Relaxed structures: CrPt6Cu

One point defect at a time was put into CrPt6Cu: Cu vacancy; Cr-on-Cu antisite. The perfect cell has 32 atoms. Its lattice was held, and the atoms relaxed.

CrPt6Cu (Fm-3m), spin-polarized, relaxed in r2SCAN (VASP):
{"group": "Fm-3m", "cell": {"a": 7.775}, "sites": [["Cr", "4a", 0, 0, 0], ["Cu", "4b", 0, 0, 0.5], ["Pt", "24d", 0, 0.25, 0.25]]}

CrPt6Cu (Fm-3m), spin-polarized, relaxed in BEEF-vdW (VASP):
{"group": "Fm-3m", "cell": {"a": 7.86}, "sites": [["Cr", "4a", 0, 0, 0], ["Cu", "4b", 0, 0, 0.5], ["Pt", "24d", 0, 0.25, 0.25]]}

A neutral Cu vacancy in CrPt6Cu (Fm-3m), 32-atom cell, spin-polarized, relaxed in r2SCAN (VASP):
{"group": "Pm-3m", "cell": {"a": 7.775}, "sites": [["Cr", "1a", 0, 0, 0], ["Cr", "3c", 0, 0.5, 0.5], ["Cu", "3d", 0, 0, 0.5], ["Pt", "12i", 0, 0.2508, 0.2508], ["Pt", "12j", 0.2524, 0.2524, 0.5]]}

A neutral Cu vacancy in CrPt6Cu (Fm-3m), 32-atom cell, spin-polarized, relaxed in PBEsol (GPAW):
{"group": "Pm-3m", "cell": {"a": 7.702}, "sites": [["Cr", "1a", 0, 0, 0], ["Cr", "3c", 0, 0.5, 0.5], ["Cu", "3d", 0, 0, 0.5], ["Pt", "12i", 0, 0.2509, 0.2509], ["Pt", "12j", 0.2527, 0.2527, 0.5]]}

A neutral Cu vacancy in CrPt6Cu (Fm-3m), 32-atom cell, spin-polarized, relaxed in BEEF-vdW (VASP):
{"group": "Pm-3m", "cell": {"a": 7.86}, "sites": [["Cr", "1a", 0, 0, 0], ["Cr", "3c", 0, 0.5, 0.5], ["Cu", "3d", 0, 0, 0.5], ["Pt", "12i", 0, 0.2508, 0.2508], ["Pt", "12j", 0.2525, 0.2525, 0.5]]}

A neutral Cr-on-Cu antisite in CrPt6Cu (Fm-3m), 32-atom cell, spin-polarized, relaxed in r2SCAN (VASP):
{"group": "Pm-3m", "cell": {"a": 7.775}, "sites": [["Cr", "1a", 0, 0, 0], ["Cr", "1b", 0.5, 0.5, 0.5], ["Cr", "3c", 0, 0.5, 0.5], ["Cu", "3d", 0, 0, 0.5], ["Pt", "12i", 0, 0.2499, 0.2499], ["Pt", "12j", 0.2498, 0.2498, 0.5]]}

A neutral Cr-on-Cu antisite in CrPt6Cu (Fm-3m), 32-atom cell, spin-polarized, relaxed in PBEsol (GPAW):
{"group": "Pm-3m", "cell": {"a": 7.702}, "sites": [["Cr", "1a", 0, 0, 0], ["Cr", "1b", 0.5, 0.5, 0.5], ["Cr", "3c", 0, 0.5, 0.5], ["Cu", "3d", 0, 0, 0.5], ["Pt", "12i", 0, 0.2501, 0.2501], ["Pt", "12j", 0.251, 0.251, 0.5]]}

A neutral Cr-on-Cu antisite in CrPt6Cu (Fm-3m), 32-atom cell, spin-polarized, relaxed in BEEF-vdW (VASP):
{"group": "Pm-3m", "cell": {"a": 7.86}, "sites": [["Cr", "1a", 0, 0, 0], ["Cr", "1b", 0.5, 0.5, 0.5], ["Cr", "3c", 0, 0.5, 0.5], ["Cu", "3d", 0, 0, 0.5], ["Pt", "12i", 0, 0.2501, 0.2501], ["Pt", "12j", 0.251, 0.251, 0.5]]}
